Relaxed structures from a DFT study of an adlayer of CH3C on Ru(10-11)

They can include metastable forms and reference structures, such as a clean host or a free molecule. Learned potentials proposed many of the starting structures, and made any amorphous part.

A slab (C10H15Ru56), relaxed in rev-vdW-DF2 with the first 28 atoms held:
81
Lattice="9.7555 0 0 -4.8777 9.4871 0 0 0 22.5" pbc="T T F"
Ru 3.493 0 6
Ru 8.371 1.355 6
Ru 3.493 2.711 6
Ru -1.385 4.066 6
Ru 3.493 5.421 6
Ru -1.385 6.777 6
Ru 3.493 8.132 6
Ru 0.866 0 6.343
Ru 5.743 1.355 6.343
Ru 0.866 2.711 6.343
Ru 5.744 4.066 6.343
Ru 0.866 5.421 6.343
Ru 5.744 6.777 6.343
Ru 0.866 8.132 6.343
Ru 7.241 0 8.058
Ru 2.363 1.355 8.058
Ru 7.241 2.711 8.058
Ru 2.363 4.066 8.058
Ru -2.515 5.421 8.058
Ru 2.363 6.777 8.058
Ru -2.515 8.132 8.058
Ru 4.614 0 8.401
Ru -0.264 1.355 8.401
Ru 4.614 2.711 8.401
Ru -0.264 4.066 8.401
Ru 4.614 5.421 8.401
Ru -0.264 6.777 8.401
Ru 4.614 8.132 8.401
Ru 1.221 0.006 10.141
Ru 6.093 1.357 10.145
Ru 1.236 2.72 10.102
Ru 6.114 4.064 10.084
Ru 1.209 5.422 10.143
Ru 6.097 6.781 10.134
Ru 1.221 8.128 10.101
Ru 3.462 1.35 10.44
Ru -1.42 5.428 10.441
Ru -1.386 2.704 10.486
Ru 3.476 4.084 10.466
Ru 3.467 6.787 10.474
Ru -1.408 8.133 10.489
Ru 3.463 9.477 10.463
Ru 4.982 0.011 12.163
Ru 0.1 1.373 12.239
Ru 4.947 2.681 12.197
Ru 0.08 4.069 12.242
Ru 4.992 5.449 12.167
Ru 0.095 6.737 12.175
Ru 4.926 8.154 12.277
Ru 7.22 1.396 12.437
Ru 7.164 4.065 12.428
Ru 2.356 2.722 12.466
Ru 2.374 5.418 12.454
Ru -2.521 6.813 12.458
Ru 2.345 8.125 12.49
Ru -2.488 9.448 12.466
C -1.193 5.434 13.349
C 8.565 0.115 13.386
C 3.751 1.331 13.365
C 3.755 6.647 13.377
C 0.739 2.729 13.663
C 8.42 0.195 14.892
C 3.888 1.208 14.873
C -1.261 5.57 14.859
C 3.897 6.477 14.882
H 4.875 0.801 15.149
H 4.236 5.453 15.115
H 8.015 1.182 15.187
C 0.694 2.784 15.151
H -1.864 6.451 15.156
H 3.124 0.526 15.293
H -1.735 4.686 15.324
H -0.256 5.696 15.297
H 4.646 7.171 15.3
H 2.844 8.925 15.284
H 9.388 0.07 15.406
H 3.772 2.187 15.369
H 2.942 6.643 15.412
H -0.338 2.891 15.526
H 1.275 3.646 15.523
H 1.121 1.871 15.599

A slab (C10H15Ru56), relaxed in rev-vdW-DF2 with the first 28 atoms held:
81
Lattice="9.7555 0 0 -4.8777 9.4871 0 0 0 22.5" pbc="T T F"
Ru 3.493 0 6
Ru 8.371 1.355 6
Ru 3.493 2.711 6
Ru -1.385 4.066 6
Ru 3.493 5.421 6
Ru -1.385 6.777 6
Ru 3.493 8.132 6
Ru 0.866 0 6.343
Ru 5.743 1.355 6.343
Ru 0.866 2.711 6.343
Ru 5.744 4.066 6.343
Ru 0.866 5.421 6.343
Ru 5.744 6.777 6.343
Ru 0.866 8.132 6.343
Ru 7.241 0 8.058
Ru 2.363 1.355 8.058
Ru 7.241 2.711 8.058
Ru 2.363 4.066 8.058
Ru -2.515 5.421 8.058
Ru 2.363 6.777 8.058
Ru -2.515 8.132 8.058
Ru 4.614 0 8.401
Ru -0.264 1.355 8.401
Ru 4.614 2.711 8.401
Ru -0.264 4.066 8.401
Ru 4.614 5.421 8.401
Ru -0.264 6.777 8.401
Ru 4.614 8.132 8.401
Ru 1.215 0.008 10.146
Ru 6.111 1.359 10.097
Ru 1.236 2.708 10.084
Ru 1.222 5.417 10.127
Ru 6.112 6.772 10.108
Ru 1.228 8.139 10.133
Ru 6.09 4.072 10.16
Ru 3.477 4.064 10.447
Ru -1.398 5.448 10.432
Ru 3.488 9.469 10.423
Ru 3.493 1.358 10.486
Ru 8.346 2.714 10.485
Ru 3.47 6.782 10.482
Ru -1.412 8.124 10.468
Ru 0.063 1.32 12.194
Ru 0.095 4.087 12.166
Ru 4.958 5.428 12.177
Ru 4.99 8.146 12.165
Ru 0.101 9.438 12.164
Ru 4.968 2.74 12.269
Ru 0.058 6.783 12.256
Ru 2.361 0.047 12.444
Ru 2.296 2.704 12.423
Ru 2.347 5.464 12.439
Ru 7.185 1.347 12.497
Ru 7.248 4.028 12.525
Ru -2.516 6.747 12.505
Ru 2.37 8.123 12.468
C 3.648 4.085 13.335
C -1.092 5.301 13.409
C -1.173 8.252 13.37
C 3.75 9.459 13.367
C 6.395 2.687 13.771
C 3.544 4.288 14.836
C -0.878 5.214 14.91
C -1.138 8.438 14.877
C 3.925 9.358 14.874
H 2.675 4.929 15.088
H 4.654 8.573 15.139
H -1.433 9.472 15.141
H -0.582 4.187 15.185
H 4.439 4.791 15.237
H 9.176 0.824 15.291
C 6.343 2.617 15.262
H -0.079 5.89 15.254
H -0.124 8.275 15.282
H 3.407 3.332 15.371
H -1.833 7.759 15.397
H 2.972 9.119 15.377
H -1.799 5.453 15.47
H 5.585 1.888 15.601
H 7.319 2.297 15.662
H 6.106 3.592 15.717

A slab (C10H15Ru56), relaxed in rev-vdW-DF2 with the first 28 atoms held:
81
Lattice="9.7555 0 0 -4.8777 9.4871 0 0 0 22.5" pbc="T T F"
Ru 3.493 0 6
Ru 8.371 1.355 6
Ru 3.493 2.711 6
Ru -1.385 4.066 6
Ru 3.493 5.421 6
Ru -1.385 6.777 6
Ru 3.493 8.132 6
Ru 0.866 0 6.343
Ru 5.743 1.355 6.343
Ru 0.866 2.711 6.343
Ru 5.744 4.066 6.343
Ru 0.866 5.421 6.343
Ru 5.744 6.777 6.343
Ru 0.866 8.132 6.343
Ru 7.241 0 8.058
Ru 2.363 1.355 8.058
Ru 7.241 2.711 8.058
Ru 2.363 4.066 8.058
Ru -2.515 5.421 8.058
Ru 2.363 6.777 8.058
Ru -2.515 8.132 8.058
Ru 4.614 0 8.401
Ru -0.264 1.355 8.401
Ru 4.614 2.711 8.401
Ru -0.264 4.066 8.401
Ru 4.614 5.421 8.401
Ru -0.264 6.777 8.401
Ru 4.614 8.132 8.401
Ru 1.219 0.006 10.091
Ru 6.098 1.358 10.116
Ru 6.111 4.067 10.122
Ru 1.239 5.42 10.112
Ru 6.102 6.776 10.14
Ru 1.216 2.714 10.155
Ru 1.212 8.14 10.159
Ru 8.327 2.705 10.441
Ru 3.454 6.794 10.434
Ru 8.367 0.003 10.511
Ru 3.464 1.353 10.48
Ru 3.482 4.066 10.468
Ru -1.39 5.434 10.477
Ru -1.419 8.131 10.452
Ru 0.085 1.407 12.197
Ru 4.975 2.734 12.167
Ru 0.086 4.056 12.246
Ru 0.102 6.778 12.236
Ru 4.989 8.092 12.181
Ru 0.089 9.445 12.197
Ru 4.96 5.431 12.255
Ru 2.303 0.024 12.434
Ru 7.218 1.318 12.444
Ru 2.358 2.672 12.417
Ru 7.228 4.081 12.492
Ru 2.353 5.416 12.476
Ru -2.509 6.794 12.458
Ru 2.395 8.164 12.462
C -1.17 2.665 13.393
C 3.758 6.817 13.396
C -1.181 8.167 13.357
C 5.56 4.005 13.636
C 0.723 5.432 13.654
C -1.133 2.456 14.896
C 3.807 7.03 14.897
C -1.237 8.27 14.869
C 5.346 3.905 15.108
C 0.605 5.423 15.139
H 7.942 1.637 15.201
H -0.121 2.18 15.237
H 4.812 7.352 15.219
H 3.097 7.82 15.216
H -1.833 9.147 15.185
H 4.268 3.926 15.345
H -1.708 7.377 15.321
H -0.228 8.38 15.302
H -1.447 3.361 15.441
H 3.546 6.112 15.448
H 5.755 2.96 15.503
H -0.452 5.383 15.454
H 1.118 4.546 15.57
H 5.829 4.741 15.646
H 1.05 6.33 15.582

A slab (C12H18Ru56), relaxed in rev-vdW-DF2 with the first 28 atoms held:
86
Lattice="9.7555 0 0 -4.8777 9.4871 0 0 0 22.5" pbc="T T F"
Ru 3.493 0 6
Ru 8.371 1.355 6
Ru 3.493 2.711 6
Ru -1.385 4.066 6
Ru 3.493 5.421 6
Ru -1.385 6.777 6
Ru 3.493 8.132 6
Ru 0.866 0 6.343
Ru 5.743 1.355 6.343
Ru 0.866 2.711 6.343
Ru 5.744 4.066 6.343
Ru 0.866 5.421 6.343
Ru 5.744 6.777 6.343
Ru 0.866 8.132 6.343
Ru 7.241 0 8.058
Ru 2.363 1.355 8.058
Ru 7.241 2.711 8.058
Ru 2.363 4.066 8.058
Ru -2.515 5.421 8.058
Ru 2.363 6.777 8.058
Ru -2.515 8.132 8.058
Ru 4.614 0 8.401
Ru -0.264 1.355 8.401
Ru 4.614 2.711 8.401
Ru -0.264 4.066 8.401
Ru 4.614 5.421 8.401
Ru -0.264 6.777 8.401
Ru 4.614 8.132 8.401
Ru 1.219 0.007 10.141
Ru 1.23 2.723 10.1
Ru 6.111 4.06 10.077
Ru 1.208 5.423 10.143
Ru 6.097 6.779 10.125
Ru 1.219 8.129 10.108
Ru 6.091 1.355 10.155
Ru 3.453 1.351 10.431
Ru -1.425 5.425 10.435
Ru -1.386 2.7 10.495
Ru 3.479 4.083 10.471
Ru 3.464 6.782 10.465
Ru -1.397 8.142 10.502
Ru 3.455 9.479 10.454
Ru 0.094 1.387 12.249
Ru 4.944 2.663 12.193
Ru 0.073 4.085 12.235
Ru 4.993 5.441 12.162
Ru 0.094 6.771 12.226
Ru 0.094 9.467 12.242
Ru 4.919 8.157 12.288
Ru 7.244 1.402 12.449
Ru 7.159 4.059 12.416
Ru -2.541 6.813 12.446
Ru 2.35 2.727 12.459
Ru 2.405 5.397 12.45
Ru 2.374 8.123 12.505
Ru -2.508 9.459 12.466
C 8.611 0.125 13.426
C 3.749 1.358 13.391
C -1.226 5.421 13.353
C 3.781 6.628 13.401
C 0.732 2.759 13.661
C 0.703 8.11 13.666
C 8.592 0.204 14.936
C 3.834 1.446 14.904
C -1.443 5.422 14.853
C 3.979 6.419 14.894
C 0.683 2.844 15.148
H 4.312 5.386 15.095
C 0.528 8.068 15.143
H 4.876 1.337 15.246
H -2.021 4.534 15.175
H -2.026 6.307 15.178
H 8.099 1.136 15.273
H 3.469 2.42 15.27
H 4.752 7.095 15.295
H 9.614 0.204 15.351
H 3.234 0.658 15.396
H -0.491 5.426 15.409
H -0.538 8.088 15.421
H 3.168 8.854 15.39
H -0.351 2.925 15.519
H 1.237 3.733 15.498
H 3.051 6.586 15.468
H 1.141 1.96 15.62
H 0.965 7.146 15.565
H 1.016 8.925 15.636

A slab (C12H18Ru56), relaxed in rev-vdW-DF2 with the first 28 atoms held:
86
Lattice="9.7555 0 0 -4.8777 9.4871 0 0 0 22.5" pbc="T T F"
Ru 3.493 0 6
Ru 8.371 1.355 6
Ru 3.493 2.711 6
Ru -1.385 4.066 6
Ru 3.493 5.421 6
Ru -1.385 6.777 6
Ru 3.493 8.132 6
Ru 0.866 0 6.343
Ru 5.743 1.355 6.343
Ru 0.866 2.711 6.343
Ru 5.744 4.066 6.343
Ru 0.866 5.421 6.343
Ru 5.744 6.777 6.343
Ru 0.866 8.132 6.343
Ru 7.241 0 8.058
Ru 2.363 1.355 8.058
Ru 7.241 2.711 8.058
Ru 2.363 4.066 8.058
Ru -2.515 5.421 8.058
Ru 2.363 6.777 8.058
Ru -2.515 8.132 8.058
Ru 4.614 0 8.401
Ru -0.264 1.355 8.401
Ru 4.614 2.711 8.401
Ru -0.264 4.066 8.401
Ru 4.614 5.421 8.401
Ru -0.264 6.777 8.401
Ru 4.614 8.132 8.401
Ru 6.114 1.359 10.094
Ru 1.236 2.709 10.096
Ru 6.09 4.066 10.15
Ru 1.229 5.412 10.124
Ru 6.119 6.777 10.105
Ru 1.227 8.146 10.128
Ru 1.213 0.002 10.151
Ru 3.495 4.079 10.421
Ru -1.396 5.449 10.435
Ru -1.396 8.11 10.437
Ru 3.498 9.475 10.422
Ru 3.482 1.358 10.489
Ru 8.361 2.71 10.489
Ru 3.469 6.778 10.477
Ru 0.078 4.116 12.16
Ru 4.975 5.435 12.17
Ru 0.055 6.778 12.245
Ru 4.971 8.122 12.171
Ru 0.076 9.443 12.162
Ru 0.081 1.321 12.274
Ru 4.96 2.748 12.271
Ru 2.353 5.443 12.435
Ru 2.351 8.115 12.437
Ru 2.364 0.037 12.517
Ru 7.186 1.353 12.481
Ru 2.307 2.718 12.481
Ru 7.245 4.029 12.517
Ru -2.508 6.776 12.516
C 3.698 4.128 13.361
C -1.109 5.306 13.416
C -1.107 8.248 13.414
C 3.697 9.43 13.363
C 1.524 1.389 13.765
C 6.396 2.682 13.765
C 3.669 4.455 14.842
C 3.671 9.105 14.845
C -0.912 5.187 14.916
C -0.916 8.366 14.915
H 4.553 5.041 15.148
H 2.777 5.067 15.09
H 2.779 8.495 15.097
H -0.794 4.125 15.193
H 4.555 8.519 15.15
H -0.807 9.428 15.195
C 1.474 1.442 15.257
C 6.345 2.625 15.257
H -0.009 5.717 15.261
H -0.01 7.843 15.261
H 8.498 0.528 15.466
H 3.617 3.546 15.465
H -1.778 5.579 15.478
H -1.78 7.965 15.473
H 5.613 1.875 15.605
H 0.736 2.185 15.607
H 1.219 0.467 15.702
H 2.458 1.737 15.662
H 7.331 2.338 15.661
H 6.081 3.596 15.704

A slab (C12H18Ru56), relaxed in rev-vdW-DF2 with the first 28 atoms held:
86
Lattice="9.7555 0 0 -4.8777 9.4871 0 0 0 22.5" pbc="T T F"
Ru 3.493 0 6
Ru 8.371 1.355 6
Ru 3.493 2.711 6
Ru -1.385 4.066 6
Ru 3.493 5.421 6
Ru -1.385 6.777 6
Ru 3.493 8.132 6
Ru 0.866 0 6.343
Ru 5.743 1.355 6.343
Ru 0.866 2.711 6.343
Ru 5.744 4.066 6.343
Ru 0.866 5.421 6.343
Ru 5.744 6.777 6.343
Ru 0.866 8.132 6.343
Ru 7.241 0 8.058
Ru 2.363 1.355 8.058
Ru 7.241 2.711 8.058
Ru 2.363 4.066 8.058
Ru -2.515 5.421 8.058
Ru 2.363 6.777 8.058
Ru -2.515 8.132 8.058
Ru 4.614 0 8.401
Ru -0.264 1.355 8.401
Ru 4.614 2.711 8.401
Ru -0.264 4.066 8.401
Ru 4.614 5.421 8.401
Ru -0.264 6.777 8.401
Ru 4.614 8.132 8.401
Ru 1.209 0.001 10.145
Ru 6.091 1.357 10.137
Ru 1.239 2.717 10.104
Ru 6.115 4.062 10.103
Ru 1.215 5.423 10.138
Ru 6.09 6.781 10.141
Ru 1.214 8.132 10.088
Ru 3.449 1.341 10.427
Ru -1.431 5.437 10.428
Ru 8.367 2.698 10.468
Ru 3.49 4.085 10.469
Ru 3.465 6.788 10.471
Ru -1.406 8.133 10.498
Ru 3.461 9.478 10.471
Ru 4.973 0.034 12.164
Ru 0.099 1.367 12.238
Ru 4.952 2.71 12.242
Ru 0.074 4.07 12.241
Ru 4.981 5.417 12.239
Ru 0.097 6.746 12.165
Ru 4.916 8.134 12.294
Ru 7.228 1.362 12.436
Ru 2.35 5.42 12.438
Ru 2.348 2.72 12.464
Ru 7.227 4.06 12.464
Ru -2.498 6.821 12.461
Ru 2.332 8.134 12.478
Ru -2.496 9.448 12.46
C 8.576 0.116 13.393
C 3.743 1.308 13.379
C -1.134 5.469 13.379
C 3.694 6.665 13.395
C 0.74 2.725 13.659
C 5.615 4.055 13.658
C 8.44 0.248 14.896
C 3.788 1.072 14.878
C -1.094 5.706 14.878
C 3.57 6.548 14.9
C 0.702 2.796 15.147
C 5.575 3.988 15.147
H 3.108 0.249 15.176
H 4.802 0.787 15.205
H 8.202 1.294 15.162
H 3.342 5.505 15.181
H -0.085 6.005 15.209
H -1.786 6.521 15.173
H 2.753 7.164 15.305
H 2.745 9.118 15.301
H 3.482 1.967 15.444
H -1.391 4.808 15.444
H 4.505 6.832 15.415
H 4.495 9.465 15.422
H -0.322 2.947 15.526
H 6.185 3.142 15.512
H 1.314 3.642 15.508
H 4.55 3.834 15.524
H 1.095 1.872 15.604
H 5.964 4.912 15.605

A slab (C12H18Ru56), relaxed in rev-vdW-DF2 with the first 28 atoms held:
86
Lattice="9.7555 0 0 -4.8777 9.4871 0 0 0 22.5" pbc="T T F"
Ru 3.493 0 6
Ru 8.371 1.355 6
Ru 3.493 2.711 6
Ru -1.385 4.066 6
Ru 3.493 5.421 6
Ru -1.385 6.777 6
Ru 3.493 8.132 6
Ru 0.866 0 6.343
Ru 5.743 1.355 6.343
Ru 0.866 2.711 6.343
Ru 5.744 4.066 6.343
Ru 0.866 5.421 6.343
Ru 5.744 6.777 6.343
Ru 0.866 8.132 6.343
Ru 7.241 0 8.058
Ru 2.363 1.355 8.058
Ru 7.241 2.711 8.058
Ru 2.363 4.066 8.058
Ru -2.515 5.421 8.058
Ru 2.363 6.777 8.058
Ru -2.515 8.132 8.058
Ru 4.614 0 8.401
Ru -0.264 1.355 8.401
Ru 4.614 2.711 8.401
Ru -0.264 4.066 8.401
Ru 4.614 5.421 8.401
Ru -0.264 6.777 8.401
Ru 4.614 8.132 8.401
Ru 1.225 0.008 10.123
Ru 1.232 2.721 10.073
Ru 6.106 4.059 10.103
Ru 1.212 5.417 10.148
Ru 6.111 6.772 10.128
Ru 1.234 8.137 10.109
Ru 6.09 1.352 10.162
Ru 3.474 1.36 10.441
Ru -1.4 5.438 10.416
Ru 3.479 9.47 10.424
Ru 8.354 2.712 10.49
Ru 3.497 4.071 10.494
Ru 3.463 6.783 10.458
Ru -1.388 8.128 10.493
Ru 0.094 1.344 12.166
Ru 0.057 4.122 12.199
Ru 4.983 5.469 12.166
Ru 0.116 6.797 12.229
Ru 0.079 9.46 12.234
Ru 4.962 2.672 12.274
Ru 4.928 8.126 12.266
Ru 2.288 2.727 12.408
Ru 2.389 5.368 12.449
Ru -2.546 9.453 12.43
Ru 7.275 1.413 12.513
Ru 7.176 4.076 12.495
Ru -2.522 6.784 12.461
Ru 2.391 8.16 12.509
C 3.614 1.353 13.345
C 8.69 0.144 13.432
C -1.121 5.443 13.387
C 3.737 6.644 13.397
C 0.723 8.142 13.671
C 6.396 2.719 13.77
C 3.314 1.292 14.831
C 8.964 0.257 14.92
C -1.064 5.442 14.901
C 3.838 6.408 14.892
H 2.588 0.482 15.055
H -0.466 1.283 15.169
H 2.856 2.234 15.189
H 3.283 5.493 15.179
H 4.887 6.261 15.203
C 0.612 8.192 15.154
H 4.888 9.059 15.241
C 6.32 2.726 15.26
H -1.487 4.52 15.323
H -0.026 5.526 15.26
H -1.639 6.286 15.327
H 4.207 1.097 15.44
H 8.068 0.04 15.526
H 3.421 7.242 15.477
H -0.438 8.186 15.488
H 1.085 9.108 15.547
H 5.636 3.508 15.631
H 1.12 7.334 15.626
H 5.978 1.757 15.656
H 7.316 2.903 15.701

A slab (C14H21Ru56), relaxed in rev-vdW-DF2 with the first 28 atoms held:
91
Lattice="9.7555 0 0 -4.8777 9.4871 0 0 0 22.5" pbc="T T F"
Ru 3.493 0 6
Ru 8.371 1.355 6
Ru 3.493 2.711 6
Ru -1.385 4.066 6
Ru 3.493 5.421 6
Ru -1.385 6.777 6
Ru 3.493 8.132 6
Ru 0.866 0 6.343
Ru 5.743 1.355 6.343
Ru 0.866 2.711 6.343
Ru 5.744 4.066 6.343
Ru 0.866 5.421 6.343
Ru 5.744 6.777 6.343
Ru 0.866 8.132 6.343
Ru 7.241 0 8.058
Ru 2.363 1.355 8.058
Ru 7.241 2.711 8.058
Ru 2.363 4.066 8.058
Ru -2.515 5.421 8.058
Ru 2.363 6.777 8.058
Ru -2.515 8.132 8.058
Ru 4.614 0 8.401
Ru -0.264 1.355 8.401
Ru 4.614 2.711 8.401
Ru -0.264 4.066 8.401
Ru 4.614 5.421 8.401
Ru -0.264 6.777 8.401
Ru 4.614 8.132 8.401
Ru 1.209 0.004 10.14
Ru 6.088 1.354 10.145
Ru 1.234 2.72 10.097
Ru 6.109 4.058 10.098
Ru 1.212 5.428 10.145
Ru 6.087 6.777 10.138
Ru 1.212 8.131 10.098
Ru 3.444 1.342 10.422
Ru -1.437 5.435 10.424
Ru 8.366 2.695 10.476
Ru 3.487 4.087 10.476
Ru 3.458 6.784 10.462
Ru -1.398 8.135 10.512
Ru 3.454 9.48 10.461
Ru 0.092 1.383 12.243
Ru 4.945 2.694 12.228
Ru 0.065 4.083 12.226
Ru 4.973 5.4 12.244
Ru 0.087 6.785 12.231
Ru 0.084 9.479 12.232
Ru 4.91 8.133 12.301
Ru 7.252 1.371 12.442
Ru 2.376 5.407 12.444
Ru 2.34 2.727 12.452
Ru 7.218 4.051 12.451
Ru -2.522 6.815 12.456
Ru 2.366 8.133 12.494
Ru -2.519 9.454 12.456
C 8.619 0.128 13.426
C 3.717 1.327 13.395
C -1.16 5.446 13.391
C 3.735 6.65 13.428
C 0.737 2.762 13.656
C 5.608 4.022 13.655
C 0.707 8.135 13.667
C 8.608 0.283 14.928
C 3.656 1.274 14.904
C -1.226 5.503 14.9
C 3.73 6.505 14.931
C 0.689 2.859 15.143
C 5.56 3.926 15.142
C 0.559 8.132 15.146
H 8.253 1.292 15.211
H 3.373 5.5 15.222
H -1.852 6.349 15.248
H 3.035 0.427 15.256
H 4.657 1.157 15.345
H 3.216 2.19 15.325
H -1.664 4.587 15.322
H -0.227 5.626 15.345
H 9.618 0.158 15.352
H 4.742 6.631 15.351
H 3.073 7.228 15.429
H -0.499 8.13 15.45
H 3.069 9.054 15.429
H -0.337 3.01 15.514
H 6.16 3.065 15.49
H 1.292 3.719 15.489
H 4.533 3.778 15.51
H 1.084 1.953 15.628
H 5.955 4.832 15.626
H 1.032 7.242 15.595
H 1.031 9.021 15.598

A slab (C14H21Ru56), relaxed in rev-vdW-DF2 with the first 28 atoms held:
91
Lattice="9.7555 0 0 -4.8777 9.4871 0 0 0 22.5" pbc="T T F"
Ru 3.493 0 6
Ru 8.371 1.355 6
Ru 3.493 2.711 6
Ru -1.385 4.066 6
Ru 3.493 5.421 6
Ru -1.385 6.777 6
Ru 3.493 8.132 6
Ru 0.866 0 6.343
Ru 5.743 1.355 6.343
Ru 0.866 2.711 6.343
Ru 5.744 4.066 6.343
Ru 0.866 5.421 6.343
Ru 5.744 6.777 6.343
Ru 0.866 8.132 6.343
Ru 7.241 0 8.058
Ru 2.363 1.355 8.058
Ru 7.241 2.711 8.058
Ru 2.363 4.066 8.058
Ru -2.515 5.421 8.058
Ru 2.363 6.777 8.058
Ru -2.515 8.132 8.058
Ru 4.614 0 8.401
Ru -0.264 1.355 8.401
Ru 4.614 2.711 8.401
Ru -0.264 4.066 8.401
Ru 4.614 5.421 8.401
Ru -0.264 6.777 8.401
Ru 4.614 8.132 8.401
Ru 1.232 0.013 10.125
Ru 1.231 2.72 10.089
Ru 6.108 4.057 10.093
Ru 6.112 6.765 10.121
Ru 1.239 8.132 10.111
Ru 6.086 1.358 10.157
Ru 1.208 5.423 10.155
Ru 3.49 1.347 10.418
Ru -1.39 5.431 10.417
Ru 3.48 6.799 10.426
Ru 3.477 9.471 10.427
Ru -1.389 2.716 10.496
Ru 3.488 4.065 10.494
Ru -1.385 8.136 10.494
Ru 0.082 1.314 12.162
Ru 4.961 5.468 12.159
Ru 0.096 6.815 12.235
Ru 4.924 8.134 12.241
Ru 0.093 9.454 12.235
Ru 4.95 2.663 12.287
Ru 0.073 4.118 12.288
Ru -2.541 6.797 12.432
Ru -2.54 9.475 12.433
Ru 7.275 1.414 12.507
Ru 2.297 2.72 12.468
Ru 7.174 4.063 12.468
Ru 2.4 5.365 12.507
Ru 2.4 8.132 12.512
C 8.675 0.134 13.437
C 3.662 1.314 13.384
C -1.214 5.47 13.381
C 3.793 6.644 13.438
C 0.733 8.135 13.677
C 6.399 2.72 13.766
C 1.519 4.067 13.767
C 8.953 0.266 14.922
C 3.436 1.096 14.864
C -1.444 5.689 14.86
C 4.076 6.516 14.922
H 2.715 0.262 15.026
H -2.167 6.523 15.019
H -0.679 1.329 15.191
H 4.193 5.453 15.195
H 5.008 7.031 15.209
C 0.689 8.136 15.164
H 5.003 9.234 15.213
C 6.342 2.731 15.257
C 1.46 4.053 15.258
H 4.351 0.82 15.398
H 3.003 1.98 15.353
H -1.877 4.807 15.35
H -0.53 5.968 15.397
H 3.262 6.929 15.541
H 3.257 9.348 15.54
H 0.779 3.268 15.635
H 5.662 3.514 15.636
H 1.206 7.249 15.572
H -0.339 8.136 15.557
H 1.205 9.023 15.571
H 6.003 1.764 15.663
H 7.344 2.913 15.683
H 2.461 3.871 15.686
H 1.12 5.018 15.664

A slab (C14H21Ru56), relaxed in rev-vdW-DF2 with the first 28 atoms held:
91
Lattice="9.7555 0 0 -4.8777 9.4871 0 0 0 22.5" pbc="T T F"
Ru 3.493 0 6
Ru 8.371 1.355 6
Ru 3.493 2.711 6
Ru -1.385 4.066 6
Ru 3.493 5.421 6
Ru -1.385 6.777 6
Ru 3.493 8.132 6
Ru 0.866 0 6.343
Ru 5.743 1.355 6.343
Ru 0.866 2.711 6.343
Ru 5.744 4.066 6.343
Ru 0.866 5.421 6.343
Ru 5.744 6.777 6.343
Ru 0.866 8.132 6.343
Ru 7.241 0 8.058
Ru 2.363 1.355 8.058
Ru 7.241 2.711 8.058
Ru 2.363 4.066 8.058
Ru -2.515 5.421 8.058
Ru 2.363 6.777 8.058
Ru -2.515 8.132 8.058
Ru 4.614 0 8.401
Ru -0.264 1.355 8.401
Ru 4.614 2.711 8.401
Ru -0.264 4.066 8.401
Ru 4.614 5.421 8.401
Ru -0.264 6.777 8.401
Ru 4.614 8.132 8.401
Ru 6.09 1.352 10.147
Ru 1.231 2.718 10.097
Ru 6.115 4.066 10.079
Ru 1.207 5.425 10.142
Ru 6.095 6.774 10.143
Ru 1.219 8.127 10.106
Ru 1.219 0.013 10.161
Ru 3.464 1.368 10.405
Ru -1.416 5.411 10.412
Ru 3.463 9.475 10.45
Ru -1.386 2.708 10.498
Ru 3.476 4.076 10.471
Ru 3.469 6.787 10.459
Ru -1.409 8.135 10.5
Ru 0.078 1.405 12.249
Ru 4.946 2.676 12.181
Ru 0.079 4.072 12.235
Ru 4.974 5.415 12.165
Ru 0.077 6.763 12.226
Ru 0.082 9.476 12.237
Ru 7.228 1.408 12.432
Ru 7.163 4.084 12.426
Ru 2.382 5.397 12.428
Ru 4.933 8.15 12.388
Ru 2.36 2.702 12.452
Ru -2.537 6.806 12.522
Ru 2.372 8.124 12.487
Ru -2.501 9.461 12.526
C 8.563 0.149 13.419
C 3.8 1.381 13.427
C -1.17 5.392 13.402
C 3.741 6.614 13.392
C 0.753 2.747 13.664
C 0.708 8.107 13.655
C -3.296 8.158 13.821
C 8.343 0.367 14.896
C 3.995 1.568 14.921
C -1.26 5.261 14.908
C 3.713 6.235 14.858
H 7.569 1.151 15.055
H 2.845 5.573 15.071
H 4.614 5.665 15.141
C 0.558 8.052 15.135
H 5.066 1.534 15.182
C 0.788 2.768 15.154
H -1.785 4.328 15.19
H 3.616 2.547 15.257
C -3.335 8.169 15.313
H 9.243 0.72 15.412
H -0.262 5.231 15.373
H -1.821 6.088 15.365
H -0.498 7.94 15.42
H 3.104 8.951 15.41
H 3.48 0.79 15.509
H 1.274 1.859 15.548
H 1.374 3.631 15.518
H 3.623 7.105 15.529
H -0.216 2.842 15.599
H 1.105 7.192 15.557
H 0.936 8.965 15.622
H 6.008 7.235 15.729
H -2.324 8.297 15.734
H -3.946 8.998 15.701
